Relaxed structures: Na on BeTe(110)

The contact is strained to fit the semiconductor's face, in one or more orientations, and the learned potential PET-MAD chose the terminations. DFT then relaxed each cell, with the semiconductor's middle held.

A periodic cell with two interfaces (Be33Na29Te42), relaxed in r2SCAN:
104
Lattice="4.0024 5.6602 0 -8.0047 5.6602 0 -0.8977 1.5228 40.3755" pbc="T T T"
Be -2.001 2.83 0
Be 2.001 2.83 0
Te -4.002 4.245 0
Te 0 4.245 0
Be -2.001 8.49 0
Te -4.002 9.905 0
Be -4.002 5.66 2.001
Be 0 5.66 2.001
Te -6.003 7.075 2.001
Te -2.001 7.075 2.001
Te 2.001 7.075 2.001
Be -4.002 11.32 2.001
Be -2.001 2.83 4.002
Te -4.002 4.245 4.002
Te 0 4.245 4.002
Be -6.003 8.49 4.002
Be -2.001 8.49 4.002
Te -4.002 9.905 4.002
Be -4.002 5.66 6.003
Be 0 5.66 6.003
Te -6.003 7.075 6.003
Te -2.001 7.075 6.003
Te 2.001 7.075 6.003
Be -4.002 11.32 6.003
Be -2.009 2.833 7.997
Te -4.024 4.232 7.986
Te -0.003 4.241 7.982
Be -2.013 8.433 8.044
Be -6.009 8.466 8.033
Te -3.997 9.892 8.002
Be -0.026 6.008 9.547
Be -8.007 6.055 9.521
Be -4.034 6.088 9.452
Te 1.988 7.159 10.046
Te -2.031 7.107 10.157
Te -6.013 7.184 10.162
Na -2.062 9.9 11.901
Na -1.29 2.879 12.794
Na 1.032 6.05 12.925
Na -5.818 8.155 13.668
Te -4.032 11.378 13.674
Na -2.428 6.315 13.864
Te -0.172 8.694 13.899
Te -0.139 4.405 15.054
Na -2.097 10.136 15.7
Na -5.451 10.375 16.288
Na 0.404 1.794 16.443
Te -4.16 7.164 16.361
Na -2.764 4.01 16.458
Na -0.676 6.991 16.687
Na -4.355 8.93 18.999
Na -3 5.793 19.312
Na -6.544 6.318 19.503
Na 0.135 4.229 19.592
Na 2.085 7.021 19.71
Na -1.078 8.752 20.378
Na -4.196 10.098 22.375
Na -4.358 6.451 22.527
Na -0.504 6.303 22.613
Na 0.509 2.534 22.719
Na -2.474 3.455 22.816
Te -1.343 9.209 23.585
Te -5.342 8.4 24.797
Na 1.753 5.64 25.058
Te -1.165 4.799 25.333
Na -2.699 7.281 25.616
Na -6.11 5.563 25.653
Na 0.304 2.656 26.736
Na -3.321 3.283 26.934
Na -4.756 8.98 27.8
Te 2.507 6.256 28.016
Te -4.301 6.015 28.178
Na -0.876 5.37 28.558
Na -6.928 5.618 29.381
Te -6.917 8.587 30.246
Be -1.04 1.588 30.288
Be -4.765 7.135 30.318
Te -2.894 3.075 30.374
Te -2.86 8.593 30.445
Be -0.825 7.566 30.944
Be 1.147 4.273 32.312
Te -4.92 11.427 32.314
Be -2.931 4.375 32.4
Te -0.863 5.711 32.401
Te -4.911 5.784 32.376
Be -2.91 10.026 32.413
Be -0.898 1.523 34.372
Te -2.899 2.938 34.372
Be -4.9 7.183 34.372
Be -0.898 7.183 34.372
Te -6.901 8.598 34.372
Te -2.899 8.598 34.372
Be -2.899 4.353 36.373
Be 1.104 4.353 36.373
Te -4.9 5.768 36.373
Te -0.898 5.768 36.373
Be -2.899 10.013 36.373
Te -4.9 11.428 36.373
Be -0.898 1.523 38.374
Te -2.899 2.938 38.374
Be -4.9 7.183 38.374
Be -0.898 7.183 38.374
Te -6.901 8.598 38.374
Te -2.899 8.598 38.374

A periodic cell with two interfaces (Be24Na21Te30), relaxed in r2SCAN:
75
Lattice="4.0024 5.6602 0 -4.0024 5.6602 0 -2.283 1.9277 43.8454" pbc="T T T"
Be -2.001 2.83 0
Be 2.001 2.83 0
Te 0 4.245 0
Te 0 9.905 0
Be -4.002 5.66 2.001
Be 0 5.66 2.001
Te -2.001 7.075 2.001
Te 2.001 7.075 2.001
Be -2.001 2.83 4.002
Te 0 4.245 4.002
Be -2.001 8.49 4.002
Te 0 9.905 4.002
Be -4.002 5.66 6.003
Be 0 5.66 6.003
Te -2.001 7.075 6.003
Te 2.001 7.075 6.003
Be -1.979 2.79 8.033
Te -0.016 4.228 7.997
Be -2.022 8.51 7.985
Te 0.014 9.877 7.962
Be -3.99 6.057 9.434
Be -0.11 5.59 10
Te -1.993 7.146 10.021
Te 1.95 7.028 10.084
Na -1.073 9.832 11.58
Te -0.44 4.445 12.137
Be -1.606 2.294 12.395
Be -1.556 6.57 12.655
Te -3.824 6.629 13.582
Te 0.229 7.948 13.666
Na 1.492 5.134 14.426
Na -3.511 4.533 15.793
Na -0.12 2.401 16.411
Na -0.031 7.065 16.949
Te -2.143 10.257 17.351
Te -2.162 3.552 18.238
Na 2.035 6.627 19.944
Na 0.23 3.728 20.008
Na -0.57 9.088 19.993
Na -2.325 5.966 20.261
Na -2.114 3.571 22.992
Na -2.101 9.704 23.047
Na -0.281 6.638 23.074
Na -3.845 6.687 23.398
Na 1.731 6.683 26.136
Na -0.322 3.979 26.18
Na -0.484 9.312 26.196
Te -2.323 3.237 28.363
Te -2.32 10.2 28.532
Na -4.037 6.663 28.681
Na -0.416 6.73 28.98
Na -0.344 3.561 30.655
Na -0.203 9.711 30.734
Te -2.331 6.564 31.454
Na 0.334 6.127 32.764
Be -2.312 7.55 33.697
Te -4.261 9.016 33.836
Te -0.33 9.069 33.793
Be -2.3 2.406 34.462
Be -0.315 4.743 35.849
Te -2.28 6.177 35.793
Be -0.237 10.399 35.831
Te -2.275 11.807 35.878
Be -2.283 7.588 37.842
Be 1.719 7.588 37.842
Te -4.284 9.003 37.842
Te -0.282 9.003 37.842
Be -0.282 4.758 39.843
Te -2.283 6.173 39.843
Be -0.282 10.418 39.843
Te -2.283 11.833 39.843
Be -2.283 7.588 41.844
Be 1.719 7.588 41.844
Te -4.284 9.003 41.844
Te -0.282 9.003 41.844

A periodic cell with two interfaces (Be34Na25Te42), relaxed in r2SCAN:
101
Lattice="0 5.6602 0 -12.0071 0 0 -5.8857 -1.558 39.3456" pbc="T T T"
Be -10.006 2.83 0
Be -6.003 2.83 0
Be -2.001 2.83 0
Te -8.005 4.245 0
Te -4.002 4.245 0
Te 0 4.245 0
Be -12.007 0 2.001
Be -8.005 0 2.001
Be -4.002 0 2.001
Te -10.006 1.415 2.001
Te -6.003 1.415 2.001
Te -2.001 1.415 2.001
Be -10.006 2.83 4.002
Be -6.003 2.83 4.002
Be -2.001 2.83 4.002
Te -12.007 4.245 4.002
Te -8.005 4.245 4.002
Te -4.002 4.245 4.002
Be -12.007 0 6.003
Be -8.005 0 6.003
Be -4.002 0 6.003
Te -10.006 1.415 6.003
Te -6.003 1.415 6.003
Te -2.001 1.415 6.003
Be -9.962 2.825 8.018
Be -6.038 2.836 7.998
Be -2.008 2.826 8
Te -11.996 4.229 7.983
Te -3.997 4.233 7.989
Te -8.014 4.275 8.047
Be -12.012 0.451 9.409
Be -3.948 0.26 9.688
Te -5.997 1.421 9.986
Be -8.02 -0.012 10.126
Te -10.024 1.502 10.098
Te -1.977 1.511 10.084
Na -5.06 3.957 11.427
Na -11.067 4.308 11.835
Te -8.02 4.509 12.316
Na -2.59 0.479 12.933
Na -6.241 1.469 13.139
Na -9.395 1.526 13.497
Te -3.906 3.341 14.259
Te -11.993 0.235 14.456
Na -6.782 4.195 15.107
Na -13.037 3.081 15.32
Na -4.08 0.445 15.942
Te -7.362 1.407 16.176
Na -9.884 -0.328 16.583
Na -12.961 0.25 17.593
Na -4.34 3.003 17.782
Na -9.393 2.537 18.602
Na -6.973 -0.098 18.875
Na -13.167 3.003 19.83
Na -3.688 -0.008 20.145
Na -10.62 -0.331 20.802
Na -6.17 2.763 21.103
Te -9.226 2.412 21.845
Te -13.452 -0.375 22.291
Na -7.45 -0.099 22.921
Na -15.029 2.481 22.946
Na -11.724 2.759 23.595
Be -8.282 2.845 23.973
Te -5.965 2.314 24.38
Na -15.704 -0.334 25.009
Na -12.451 -0.287 25.453
Te -9.491 4.033 25.619
Te -13.93 2.522 25.871
Na -8.041 1.236 26.573
Na -4.576 2.534 27.422
Na -11.545 2.712 27.715
Te -15.931 -0.106 29.217
Te -11.869 -0.066 29.234
Te -7.847 -0.103 29.295
Be -5.898 4.17 29.445
Be -13.925 -1.143 29.809
Be -9.842 -1.14 29.878
Be -15.914 1.233 31.302
Be -7.841 1.243 31.324
Te -13.896 2.69 31.337
Te -5.874 2.687 31.345
Be -11.888 1.292 31.355
Te -9.873 2.673 31.355
Te -15.892 -0.143 33.342
Te -11.889 -0.143 33.342
Te -7.887 -0.143 33.342
Be -13.89 4.102 33.342
Be -9.888 4.102 33.342
Be -5.886 4.102 33.342
Be -15.892 1.272 35.343
Be -11.889 1.272 35.343
Be -7.887 1.272 35.343
Te -13.89 2.687 35.343
Te -9.888 2.687 35.343
Te -5.886 2.687 35.343
Te -15.892 -0.143 37.344
Te -11.889 -0.143 37.344
Te -7.887 -0.143 37.344
Be -13.89 4.102 37.344
Be -9.888 4.102 37.344
Be -5.886 4.102 37.344
